Relaxed point defects in Ca2WO5 (P21/c)

Each is one defect in a periodic cell, named by the atoms that it adds and removes. Nearby atoms may have rearranged, and its site needn't be the most stable one. Unless it was free, the lattice is the bulk crystal's, which may come from another functional.

One O vacancy (Ca32O79W16, charge +2), loosely relaxed in r2SCAN:
127
Lattice="-3.811 0 -10.4533 7.4351 -10.5699 0.0016 -7.4351 -10.5699 -0.0016" pbc="T T T"
O -5.678 -16.54 -10.424
O 1.652 -11.28 -10.442
W -11.105 -10.556 -10.446
W -3.656 -10.578 -10.363
O -9.346 -9.924 -10.45
W -0.051 -5.357 -10.416
O -1.956 -4.648 -10.395
W 0.048 -10.335 -10.283
O -1.858 -9.784 -10.31
O 0.276 -14.077 -9.886
O -7.014 -14.256 -9.711
O -6.938 -8.962 -9.728
O 0.586 -8.817 -9.616
O -4.305 -3.856 -9.389
O -4.196 -19.732 -9.285
O -4.179 -14.433 -9.283
O -4.061 -9.116 -9.247
Ca -1.681 -18.436 -9.096
Ca -1.962 -13.235 -9.102
Ca -1.71 -2.578 -9.101
Ca -1.859 -7.799 -8.988
O -3.458 -16.93 -8.944
O -3.571 -6.331 -8.901
O -3.551 -1.118 -8.943
O -3.621 -11.654 -8.819
O -0.416 -11.43 -8.841
O -0.256 -16.576 -8.732
O -7.665 -11.377 -8.729
O -0.288 -6.102 -8.665
Ca -5.661 -12.807 -8.482
Ca 1.72 -12.816 -8.545
Ca -5.632 -7.482 -8.488
Ca 1.913 -7.401 -8.415
Ca 3.613 -10.171 -7.179
Ca -3.835 -4.83 -7.174
Ca -3.806 -15.411 -7.141
Ca -3.843 -10.142 -7.11
O -1.727 -19.339 -6.982
O -1.76 -14.028 -6.964
O -1.746 -8.803 -6.952
O -1.749 -3.456 -6.973
O 1.493 -14.293 -6.792
O -5.961 -8.993 -6.758
O 1.438 -8.999 -6.751
O -5.931 -14.303 -6.745
Ca -7.679 -10.543 -6.558
Ca -0.266 -15.786 -6.543
Ca -0.311 -10.564 -6.534
Ca -0.275 -5.218 -6.529
O -5.321 -11.774 -6.371
O 2.111 -11.773 -6.413
O -5.251 -6.497 -6.369
O 2.226 -6.503 -6.312
O -2.453 -16.898 -5.998
O -2.47 -11.603 -5.952
O -2.443 -6.348 -6.006
O -2.478 -1.037 -5.971
W -1.848 -18.501 -5.252
O -0.062 -17.837 -5.244
O -3.798 -13.905 -5.19
W -2.024 -13.259 -5.196
W -5.749 -13.201 -5.208
W 1.698 -13.21 -5.249
O -7.542 -12.56 -5.204
O -0.091 -12.56 -5.22
O -3.759 -8.623 -5.191
O 3.672 -8.633 -5.242
W -5.563 -7.962 -5.215
W 1.867 -7.998 -5.208
W -1.84 -7.943 -5.221
O -0.053 -7.279 -5.24
O -3.804 -3.354 -5.224
W -2.023 -2.688 -5.212
O -1.407 -20.139 -4.457
O -1.41 -14.864 -4.471
O -1.341 -9.588 -4.459
O -1.398 -4.294 -4.475
O -6.014 -14.681 -4.062
O 1.365 -14.694 -4.126
O -6.023 -9.383 -4.052
O 1.47 -9.437 -4.031
Ca -3.647 -15.971 -3.903
Ca -3.561 -10.651 -3.866
Ca 3.848 -10.642 -3.914
Ca -3.567 -5.405 -3.926
O -5.315 -12.168 -3.683
O 2.142 -12.22 -3.684
O -5.357 -6.868 -3.682
O 2.063 -6.918 -3.655
O -2.123 -17.703 -3.494
O -2.07 -12.422 -3.45
O -2.098 -7.155 -3.479
O -2.131 -1.856 -3.467
Ca -0.066 -16.322 -3.31
Ca 0.008 -11.069 -3.264
Ca -7.49 -11.017 -3.279
Ca -0.018 -5.78 -3.296
Ca 1.829 -13.823 -2.036
Ca -5.61 -13.679 -1.958
Ca -5.624 -8.369 -1.955
Ca 1.791 -8.387 -1.914
O -3.547 -4.463 -1.816
O -3.608 -15.125 -1.735
O -3.525 -9.765 -1.74
O 3.791 -9.972 -1.649
O -0.231 -4.278 -1.589
O -0.35 -20.111 -1.508
O -0.325 -14.76 -1.536
O -0.305 -9.66 -1.481
Ca -1.948 -18.484 -1.384
Ca -2.176 -13.384 -1.362
Ca -1.864 -2.78 -1.378
Ca -2.003 -8.01 -1.348
O 0.253 -17.325 -1.202
O 0.284 -1.478 -1.162
O 0.275 -6.808 -1.132
O 0.964 -11.997 -0.863
O -4.245 -12.203 -0.759
O -4.3 -6.879 -0.763
O 3.18 -6.981 -0.7
O 1.839 -15.208 -0.062
O -1.771 -11.33 -0.08
O -1.887 -5.927 -0.055
W 0.056 -15.848 -0.016
W -3.55 -10.626 -0.03
W -3.657 -5.287 -0.048
W 0.067 -5.284 -0.01

One O vacancy (Ca32O79W16), loosely relaxed in r2SCAN:
127
Lattice="-3.811 0 -10.4533 7.4351 -10.5699 0.0016 -7.4351 -10.5699 -0.0016" pbc="T T T"
O -5.74 -11.229 -10.45
O -1.937 -15.158 -10.438
W -10.803 -10.555 -10.433
W -7.543 -10.645 -10.426
W -3.773 -5.315 -10.446
O -6.987 -14.26 -9.688
O 0.483 -14.207 -9.727
O 0.542 -8.979 -9.74
O -7.246 -8.981 -9.63
O -3.736 -19.665 -9.273
O -4.194 -14.383 -9.305
O -4.311 -9.13 -9.333
O -4.134 -3.864 -9.275
Ca -1.751 -13.111 -9.109
Ca -1.678 -7.877 -9.131
Ca -1.746 -2.668 -9.104
Ca -1.753 -18.358 -9.013
O -3.51 -16.877 -8.91
O -3.532 -11.615 -8.946
O -3.497 -6.397 -8.922
O -3.477 -1.078 -8.924
O -0.274 -16.609 -8.693
O -7.762 -11.44 -8.677
O -0.284 -11.349 -8.695
O -0.237 -6.126 -8.715
Ca 1.843 -12.758 -8.526
Ca -5.649 -12.749 -8.515
Ca -5.709 -7.49 -8.523
Ca 1.88 -7.511 -8.544
Ca -3.824 -15.386 -7.173
Ca -3.822 -10.109 -7.197
Ca 3.684 -10.132 -7.162
Ca -3.819 -4.858 -7.173
O -1.741 -14.017 -6.982
O -1.72 -8.724 -6.974
O -1.724 -3.478 -6.954
O -1.685 -19.308 -6.908
O -5.955 -14.261 -6.764
O 1.488 -14.261 -6.767
O -5.961 -8.993 -6.772
O 1.56 -9 -6.806
Ca -7.677 -10.536 -6.556
Ca -0.223 -10.493 -6.573
Ca -0.224 -5.251 -6.584
Ca -0.253 -15.772 -6.544
O -5.27 -11.751 -6.382
O 2.197 -11.758 -6.391
O -5.31 -6.479 -6.441
O 2.128 -6.472 -6.428
O -2.479 -16.874 -5.96
O -2.456 -11.57 -6.009
O -2.476 -6.292 -5.957
O -2.42 -1.015 -5.976
W -5.658 -7.911 -5.251
W 1.792 -7.924 -5.252
W -1.929 -18.495 -5.189
O -0.072 -17.809 -5.211
O -3.77 -13.869 -5.233
W -5.634 -13.209 -5.224
W -1.919 -13.187 -5.244
W 1.804 -13.198 -5.232
O -7.495 -12.542 -5.212
O -0.067 -12.519 -5.25
O -3.786 -8.594 -5.244
O 3.666 -8.606 -5.205
W -1.936 -7.93 -5.23
O -0.073 -7.269 -5.245
O -3.765 -3.306 -5.217
W -1.906 -2.654 -5.219
O -1.381 -14.817 -4.481
O -1.436 -9.555 -4.455
O -1.407 -20.103 -4.374
O -1.372 -4.273 -4.448
O -5.988 -14.67 -4.072
O 1.418 -14.64 -4.073
O 1.367 -9.364 -4.116
O -6.019 -9.346 -4.071
Ca -3.559 -15.893 -3.893
Ca -3.617 -10.613 -3.885
Ca 3.869 -10.645 -3.89
Ca -3.551 -5.325 -3.886
O -5.325 -12.148 -3.684
O 2.098 -12.128 -3.695
O 2.148 -6.871 -3.726
O -5.295 -6.823 -3.741
O -2.083 -17.648 -3.452
O -2.124 -12.382 -3.496
O -2.096 -7.12 -3.467
O -2.098 -1.837 -3.476
Ca -0.035 -16.272 -3.28
Ca -0.066 -11.012 -3.29
Ca -0.015 -5.747 -3.279
Ca -7.445 -11.004 -3.229
Ca -5.605 -13.697 -1.952
Ca 1.843 -8.389 -1.973
Ca -5.568 -8.26 -1.995
Ca 1.771 -13.626 -1.949
O 3.877 -9.782 -1.762
O -3.564 -4.469 -1.756
O -3.521 -15.05 -1.749
O -3.721 -9.755 -1.685
O -0.362 -9.493 -1.56
O -0.331 -14.769 -1.536
O -0.307 -4.24 -1.523
O -0.123 -20.065 -1.42
Ca -2.03 -18.615 -1.365
Ca -2.069 -2.756 -1.372
Ca -2.051 -13.24 -1.339
Ca -2.088 -7.998 -1.338
O 0.4 -17.256 -1.177
O 0.243 -12.003 -1.189
O 0.389 -6.747 -1.173
O 0.46 -1.439 -1.15
O 3.204 -6.94 -0.766
O -4.266 -12.262 -0.74
O 3.061 -12.196 -0.724
O -4.227 -6.896 -0.748
O 5.512 -11.405 -0.071
O -1.838 -16.557 -0.033
W -3.666 -15.885 -0.019
W 0.028 -15.821 -0.006
W 3.866 -10.655 -0.019
W 0.086 -10.511 -0.021
O 1.84 -9.856 -0.004
O -1.86 -5.968 -0.009
W -3.694 -5.263 -0.001
O 1.887 -4.662 -0.002

One O vacancy (Ca32O79W16, charge +1, atomic moments summing to 0.9 μB), loosely relaxed in r2SCAN:
127
Lattice="-3.811 0 -10.4533 7.4351 -10.5699 0.0016 -7.4351 -10.5699 -0.0016" pbc="T T T"
W -11.13 -10.582 -10.451
O -5.687 -16.548 -10.427
W -3.621 -10.52 -10.372
O -9.366 -9.924 -10.439
W -0.058 -5.336 -10.423
O -1.952 -4.627 -10.396
W 0.09 -10.421 -10.302
O -1.901 -9.779 -10.341
O 0.28 -14.085 -9.884
O -6.996 -14.236 -9.724
O -6.973 -8.951 -9.72
O 0.363 -8.792 -9.544
O -4.309 -3.866 -9.383
O -4.249 -19.763 -9.294
O -4.181 -14.439 -9.278
O -4.128 -9.099 -9.214
Ca -1.693 -18.444 -9.101
Ca -1.937 -13.195 -9.112
Ca -1.696 -2.57 -9.106
Ca -1.821 -7.833 -9.01
O -3.481 -16.951 -8.935
O -3.542 -6.333 -8.904
O -3.516 -1.125 -8.93
O -3.598 -11.627 -8.835
O -0.335 -11.469 -8.782
O -0.262 -16.581 -8.727
O -7.662 -11.377 -8.719
O -0.303 -6.07 -8.673
Ca -5.64 -12.792 -8.5
Ca 1.734 -12.815 -8.542
Ca -5.638 -7.49 -8.487
Ca 1.837 -7.464 -8.445
Ca -3.816 -15.432 -7.156
Ca 3.611 -10.177 -7.181
Ca -3.823 -4.837 -7.176
Ca -3.853 -10.135 -7.118
O -1.735 -19.339 -6.981
O -1.751 -14.019 -6.964
O -1.748 -3.455 -6.971
O -1.753 -8.799 -6.939
O -5.931 -14.302 -6.757
O 1.499 -14.301 -6.782
O -5.983 -8.989 -6.741
O 1.443 -9.021 -6.728
Ca -0.301 -10.571 -6.572
Ca -7.69 -10.547 -6.563
Ca -0.271 -15.783 -6.542
Ca -0.275 -5.216 -6.53
O -5.316 -11.776 -6.382
O 2.123 -11.786 -6.412
O -5.236 -6.502 -6.364
O 2.212 -6.52 -6.332
O -2.453 -16.898 -5.994
O -2.44 -6.341 -5.993
O -2.478 -1.039 -5.963
O -2.475 -11.599 -5.944
W -1.846 -18.502 -5.246
O -0.063 -17.829 -5.241
O -3.795 -13.909 -5.197
W -2.021 -13.258 -5.201
W -5.744 -13.204 -5.219
W 1.702 -13.21 -5.244
O -7.539 -12.564 -5.209
O -0.087 -12.557 -5.215
O -3.76 -8.62 -5.185
O 3.678 -8.636 -5.234
W -5.563 -7.962 -5.206
W 1.872 -8 -5.204
W -1.839 -7.945 -5.216
O -0.05 -7.279 -5.234
O -3.8 -3.361 -5.215
W -2.021 -2.69 -5.207
O -1.389 -20.144 -4.468
O -1.409 -14.865 -4.469
O -1.394 -4.292 -4.464
O -1.345 -9.583 -4.447
O -6.018 -14.683 -4.077
O 1.362 -14.689 -4.114
O -6.01 -9.388 -4.044
O 1.476 -9.43 -4.013
Ca -3.628 -15.967 -3.893
Ca -3.558 -10.647 -3.858
Ca 3.86 -10.637 -3.891
Ca -3.567 -5.408 -3.917
O -5.305 -12.173 -3.696
O 2.153 -12.219 -3.681
O -5.365 -6.866 -3.675
O 2.075 -6.911 -3.658
O -2.126 -17.722 -3.485
O -2.07 -12.423 -3.451
O -2.097 -7.15 -3.471
O -2.12 -1.856 -3.463
Ca -0.069 -16.327 -3.29
Ca -7.472 -11.023 -3.275
Ca -0.014 -5.782 -3.29
Ca 0.009 -11.063 -3.239
Ca 1.808 -13.802 -2.017
Ca -5.598 -13.68 -1.96
Ca -5.634 -8.384 -1.942
Ca 1.806 -8.393 -1.907
O -3.547 -4.46 -1.812
O -3.597 -15.094 -1.747
O 3.858 -9.912 -1.663
O -3.538 -9.756 -1.74
O -0.217 -4.284 -1.589
O -0.343 -20.118 -1.518
O -0.338 -14.782 -1.532
O -0.323 -9.619 -1.485
Ca -2.005 -18.538 -1.352
Ca -1.856 -2.798 -1.378
Ca -2.156 -13.36 -1.349
Ca -2.02 -8.005 -1.342
O 0.274 -17.331 -1.186
O 0.333 -1.486 -1.176
O 0.281 -6.803 -1.136
O 0.854 -12.01 -0.915
O -4.261 -12.195 -0.758
O -4.297 -6.882 -0.769
O 3.168 -6.935 -0.734
O 1.835 -15.212 -0.05
O -1.801 -11.315 -0.084
W 0.042 -15.865 -0.005
O 5.54 -11.364 -0.028
W -3.557 -10.626 -0.026
O -1.888 -5.929 -0.045
W -3.669 -5.289 -0.045
W 0.068 -5.291 -0.006

One O vacancy (Ca32O79W16, charge +2), loosely relaxed in HSE06:
127
Lattice="-3.811 0 -10.4533 7.4351 -10.5699 0.0016 -7.4351 -10.5699 -0.0016" pbc="T T T"
O -5.677 -16.545 -10.44
W -3.643 -10.577 -10.361
W -11.088 -10.548 -10.447
O -9.347 -9.917 -10.443
W -0.032 -5.362 -10.418
O -1.954 -4.655 -10.388
W 0.051 -10.34 -10.282
O -1.858 -9.783 -10.302
O 0.267 -14.083 -9.893
O -7.024 -14.265 -9.711
O -6.939 -8.97 -9.73
O 0.581 -8.831 -9.605
O -4.307 -3.886 -9.372
O -4.208 -19.764 -9.273
O -4.187 -14.461 -9.267
O -4.051 -9.146 -9.227
Ca -1.67 -18.425 -9.078
Ca -1.951 -13.24 -9.081
Ca -1.703 -2.576 -9.085
O -3.465 -16.947 -8.963
Ca -1.844 -7.799 -8.968
O -3.551 -1.128 -8.965
O -0.429 -11.434 -8.853
O -3.572 -6.348 -8.92
O -3.631 -11.674 -8.841
O -0.257 -16.564 -8.741
O -7.661 -11.375 -8.741
O -0.28 -6.102 -8.672
Ca 1.724 -12.841 -8.552
Ca -5.656 -12.836 -8.48
Ca -5.618 -7.513 -8.488
Ca 1.914 -7.425 -8.417
Ca 3.606 -10.197 -7.181
Ca -3.844 -4.859 -7.172
Ca -3.815 -15.437 -7.138
Ca -3.843 -10.173 -7.109
O -1.729 -19.337 -6.974
O -1.754 -3.457 -6.966
O -1.758 -14.029 -6.949
O -1.742 -8.803 -6.937
O 1.49 -14.302 -6.774
O -5.933 -14.314 -6.724
O -5.962 -9.006 -6.742
O 1.431 -9.008 -6.725
Ca -0.271 -15.787 -6.555
Ca -7.691 -10.541 -6.577
Ca -0.317 -10.566 -6.546
Ca -0.285 -5.213 -6.543
O -5.316 -11.799 -6.383
O 2.105 -11.794 -6.426
O -5.254 -6.525 -6.384
O 2.231 -6.529 -6.322
O -2.447 -16.908 -6.002
O -2.462 -11.613 -5.95
O -2.439 -6.358 -6.009
O -2.473 -1.046 -5.978
W -1.829 -18.495 -5.253
O -0.059 -17.841 -5.248
O -3.801 -13.903 -5.185
W -2.042 -13.267 -5.194
W -5.77 -13.193 -5.207
W 1.68 -13.205 -5.25
O -7.548 -12.557 -5.212
O -0.095 -12.557 -5.222
O -3.753 -8.627 -5.191
O 3.676 -8.635 -5.235
W -5.54 -7.973 -5.216
W 1.887 -8.003 -5.204
W -1.821 -7.936 -5.22
O -0.049 -7.277 -5.239
O -3.809 -3.352 -5.222
W -2.04 -2.692 -5.216
O -1.416 -20.127 -4.454
O -1.415 -14.855 -4.465
O -1.346 -9.576 -4.452
O -1.401 -4.28 -4.476
O 1.364 -14.67 -4.115
O -6.014 -14.653 -4.049
O -6.023 -9.359 -4.039
O 1.469 -9.413 -4.014
Ca -3.639 -15.973 -3.887
Ca 3.855 -10.642 -3.904
Ca -3.56 -5.403 -3.91
Ca -3.55 -10.651 -3.848
O -5.314 -12.155 -3.702
O 2.141 -12.211 -3.701
O -5.354 -6.859 -3.704
O 2.061 -6.906 -3.669
O -2.123 -17.703 -3.504
O -2.065 -12.423 -3.458
O -2.101 -7.153 -3.488
O -2.136 -1.855 -3.484
Ca -0.06 -16.3 -3.313
Ca -7.487 -10.989 -3.278
Ca 0.011 -11.045 -3.265
Ca -0.012 -5.752 -3.298
Ca 1.825 -13.804 -2.034
Ca -5.616 -13.649 -1.959
Ca -5.63 -8.339 -1.958
Ca 1.777 -8.357 -1.909
O -3.555 -4.458 -1.809
O -3.609 -15.128 -1.723
O -3.527 -9.764 -1.73
O 3.786 -9.963 -1.639
O -0.228 -4.264 -1.572
O -0.354 -20.094 -1.492
O -0.328 -14.748 -1.518
O -0.311 -9.659 -1.464
Ca -1.953 -18.481 -1.405
Ca -2.18 -13.386 -1.377
Ca -2.016 -8.009 -1.369
Ca -1.873 -2.783 -1.403
O 0.261 -17.295 -1.215
O 0.282 -1.448 -1.176
O 0.262 -6.786 -1.145
O 0.968 -11.977 -0.873
O -4.24 -12.187 -0.764
O -4.302 -6.86 -0.766
O 3.176 -6.97 -0.697
O 1.837 -15.201 -0.055
O -1.771 -11.327 -0.087
O -1.888 -5.921 -0.063
W 0.072 -15.842 -0.017
O 5.442 -11.297 0
W -3.532 -10.631 -0.03
W -3.641 -5.289 -0.048
W 0.086 -5.28 -0.01

One O vacancy (Ca32O79W16, charge +1, atomic moments summing to 0.9 μB), loosely relaxed in HSE06:
127
Lattice="-3.811 0 -10.4533 7.4351 -10.5699 0.0016 -7.4351 -10.5699 -0.0016" pbc="T T T"
O -5.677 -16.548 -10.441
W -7.458 -15.906 -10.433
W -11.13 -10.579 -10.45
W -3.607 -10.519 -10.381
O -9.376 -9.915 -10.434
O -1.947 -4.633 -10.396
W 0.092 -10.411 -10.301
O -1.908 -9.74 -10.338
O 0.283 -14.101 -9.88
O -6.99 -14.235 -9.733
O -6.99 -8.954 -9.714
O 0.35 -8.782 -9.531
O -4.302 -3.895 -9.365
O -4.263 -19.792 -9.28
O -4.17 -14.466 -9.252
O -4.167 -9.149 -9.218
Ca -1.683 -18.442 -9.09
Ca -1.923 -13.224 -9.068
Ca -1.679 -2.572 -9.089
O -3.487 -16.969 -8.955
Ca -1.788 -7.826 -8.988
O -3.501 -1.134 -8.951
O -3.585 -11.649 -8.867
O -3.552 -6.356 -8.923
O -0.345 -11.479 -8.81
O -0.267 -16.574 -8.738
O -7.664 -11.377 -8.725
O -0.298 -6.051 -8.69
Ca 1.738 -12.832 -8.552
Ca -5.623 -12.809 -8.498
Ca -5.637 -7.518 -8.482
Ca 1.843 -7.496 -8.45
Ca 3.612 -10.201 -7.185
Ca -3.838 -4.867 -7.172
Ca -3.835 -15.462 -7.144
Ca -3.853 -10.168 -7.125
O -1.738 -19.33 -6.971
O -1.749 -3.46 -6.962
O -1.753 -14.035 -6.948
O -1.761 -8.802 -6.925
O 1.493 -14.311 -6.763
O -5.93 -14.31 -6.736
O -5.986 -9.006 -6.724
O 1.436 -9.041 -6.702
Ca -0.319 -10.575 -6.588
Ca -7.703 -10.545 -6.578
Ca -0.276 -15.788 -6.55
Ca -0.28 -5.215 -6.54
O -5.313 -11.798 -6.393
O 2.131 -11.807 -6.414
O 2.2 -6.551 -6.352
O -5.25 -6.53 -6.377
O -2.456 -16.907 -5.985
O -2.469 -11.619 -5.956
O -2.439 -6.354 -5.992
O -2.469 -1.051 -5.972
W -1.829 -18.495 -5.243
O -0.063 -17.833 -5.241
O -3.799 -13.913 -5.188
W -2.042 -13.267 -5.196
W -5.767 -13.195 -5.217
W 1.678 -13.205 -5.243
O -7.543 -12.558 -5.214
O -0.093 -12.554 -5.225
O -3.76 -8.627 -5.187
O 3.68 -8.64 -5.228
W -5.54 -7.977 -5.206
W 1.893 -8.01 -5.203
W -1.819 -7.94 -5.213
O -0.05 -7.282 -5.232
O -3.805 -3.365 -5.217
W -2.042 -2.698 -5.213
O -1.403 -20.132 -4.464
O -1.412 -14.856 -4.461
O -1.395 -4.282 -4.47
O -1.36 -9.575 -4.438
O -6.016 -14.654 -4.061
O 1.363 -14.672 -4.1
O -6.016 -9.368 -4.031
O 1.475 -9.406 -3.996
Ca -3.619 -15.965 -3.863
Ca 3.862 -10.644 -3.886
Ca -3.568 -5.405 -3.896
Ca -3.548 -10.644 -3.841
O -5.302 -12.159 -3.714
O 2.151 -12.218 -3.697
O -5.366 -6.864 -3.694
O 2.07 -6.895 -3.682
O -2.119 -17.717 -3.489
O -2.068 -12.423 -3.464
O -2.105 -7.153 -3.48
O -2.122 -1.86 -3.482
Ca -0.062 -16.314 -3.295
Ca -7.479 -10.995 -3.274
Ca -0.009 -5.757 -3.291
Ca 0.012 -11.039 -3.246
Ca 1.797 -13.8 -2.019
Ca -5.603 -13.651 -1.961
Ca -5.636 -8.365 -1.939
Ca 1.801 -8.357 -1.906
O -3.565 -4.452 -1.803
O -3.598 -15.069 -1.734
O 3.867 -9.931 -1.652
O -3.543 -9.753 -1.727
O -0.22 -4.269 -1.572
O -0.342 -20.099 -1.502
O -0.338 -14.771 -1.509
O -0.327 -9.618 -1.48
Ca -1.983 -18.521 -1.369
Ca -2.151 -13.347 -1.358
Ca -2.025 -8.011 -1.355
Ca -1.857 -2.792 -1.398
O 0.283 -17.302 -1.196
O 0.319 -1.46 -1.194
O 0.275 -6.78 -1.147
O 0.828 -11.979 -0.957
O -4.259 -12.179 -0.758
O -4.299 -6.861 -0.773
O 3.191 -6.909 -0.761
O -1.811 -11.303 -0.078
O -1.884 -5.924 -0.057
W 0.071 -15.855 -0.001
O 1.839 -15.202 -0.043
O 5.545 -11.356 -0.013
W -3.552 -10.625 -0.02
W -3.643 -5.293 -0.045
W 0.098 -5.285 -0.003

One O vacancy (Ca32O79W16), loosely relaxed in HSE06:
127
Lattice="-3.811 0 -10.4533 7.4351 -10.5699 0.0016 -7.4351 -10.5699 -0.0016" pbc="T T T"
W -3.722 -15.814 -10.433
O -1.949 -15.164 -10.414
O 1.757 -11.283 -10.397
O -5.671 -11.237 -10.41
W 3.479 -10.639 -10.425
W -7.649 -10.514 -10.447
O -9.392 -9.863 -10.425
W -7.444 -5.32 -10.445
W -0.258 -10.592 -10.303
O 0.389 -8.928 -9.792
O -7.045 -14.255 -9.675
O 0.441 -14.25 -9.681
O -6.945 -8.946 -9.731
O -4.169 -19.723 -9.278
O -4.237 -14.445 -9.267
O -4.062 -9.154 -9.284
O -4.174 -3.855 -9.253
Ca -1.764 -18.419 -9.083
Ca -1.806 -7.884 -9.142
Ca -1.742 -2.586 -9.103
Ca -1.651 -13.177 -9.025
O -3.372 -11.636 -9.015
O -3.531 -6.347 -8.967
O -3.517 -16.932 -8.928
O -3.447 -1.083 -8.9
O -0.335 -6.115 -8.753
O -0.295 -16.666 -8.705
O -7.712 -11.363 -8.718
O -0.055 -11.493 -8.59
Ca -5.667 -12.804 -8.506
Ca 1.857 -12.804 -8.463
Ca -5.593 -7.532 -8.524
Ca 1.773 -7.541 -8.527
Ca -3.826 -15.45 -7.152
Ca -3.744 -10.179 -7.204
Ca 3.677 -10.144 -7.203
Ca -3.825 -4.883 -7.168
O -1.725 -8.743 -6.974
O -1.727 -3.45 -6.976
O -1.71 -19.301 -6.94
O -1.727 -14.079 -6.939
O -5.938 -9.01 -6.759
O -5.957 -14.29 -6.724
O 1.49 -14.283 -6.712
O 1.476 -9.011 -6.75
Ca -0.229 -15.817 -6.577
Ca -7.668 -10.515 -6.583
Ca -0.24 -10.524 -6.558
Ca -0.263 -5.234 -6.633
O 2.134 -6.52 -6.451
O -5.223 -11.804 -6.426
O -5.307 -6.51 -6.41
O 2.269 -11.791 -6.323
O -2.392 -11.624 -6.014
O -2.466 -6.319 -6.001
O -2.417 -1.018 -5.981
O -2.481 -16.893 -5.931
W 1.922 -7.955 -5.256
O -0.053 -7.235 -5.256
W -1.806 -18.47 -5.205
O -0.051 -17.823 -5.225
O -3.75 -13.889 -5.208
W -5.603 -13.206 -5.222
W -1.888 -13.231 -5.216
W 1.832 -13.219 -5.196
O -0.036 -12.556 -5.217
O -7.481 -12.532 -5.236
O -3.748 -8.626 -5.237
O 3.682 -8.622 -5.237
W -5.51 -7.979 -5.237
W -1.804 -7.89 -5.246
O -3.741 -3.321 -5.216
W -1.886 -2.648 -5.241
O -1.346 -14.841 -4.453
O -1.397 -9.537 -4.472
O -1.361 -4.265 -4.498
O -1.444 -20.122 -4.423
O -6.044 -9.352 -4.076
O 1.437 -9.332 -4.055
O 1.499 -14.65 -4.01
O -5.984 -14.599 -4.021
Ca 3.874 -10.686 -3.979
Ca -3.531 -10.616 -3.865
Ca -3.587 -5.335 -3.859
Ca -3.532 -15.922 -3.84
O 2.092 -6.813 -3.765
O -5.302 -12.101 -3.727
O 2.124 -12.137 -3.673
O -5.317 -6.876 -3.719
O -2.093 -17.709 -3.452
O -2.1 -12.41 -3.498
O -2.111 -7.108 -3.51
O -2.105 -1.848 -3.496
Ca 0.014 -16.273 -3.261
Ca -7.469 -10.998 -3.264
Ca -0.002 -10.975 -3.297
Ca -0.031 -5.65 -3.294
Ca -5.574 -13.594 -1.952
Ca 1.649 -8.232 -1.993
Ca 1.801 -13.621 -1.916
Ca -5.676 -8.358 -1.938
O -3.526 -15.014 -1.732
O -3.56 -9.753 -1.748
O -3.572 -4.474 -1.722
O -0.355 -20.096 -1.51
O -0.324 -14.781 -1.501
O -0.372 -9.478 -1.534
O -0.387 -4.161 -1.498
Ca -2.048 -13.243 -1.352
Ca -2.117 -7.979 -1.385
Ca -1.996 -18.537 -1.311
Ca -2.159 -2.657 -1.34
O 0.314 -17.284 -1.16
O 0.306 -11.993 -1.246
O 0.285 -6.655 -1.212
O 0.413 -1.417 -1.155
O -4.192 -12.169 -0.769
O 3.161 -6.882 -0.829
O 3.134 -12.173 -0.731
O -4.295 -6.896 -0.743
O 1.89 -9.818 -0.261
O -1.873 -16.54 -0.001
W -3.64 -15.891 -0.023
W -0.099 -10.604 -0.045
O -1.875 -5.966 -0.01
W 0.078 -5.213 -0.014
O 1.858 -4.598 -0.041
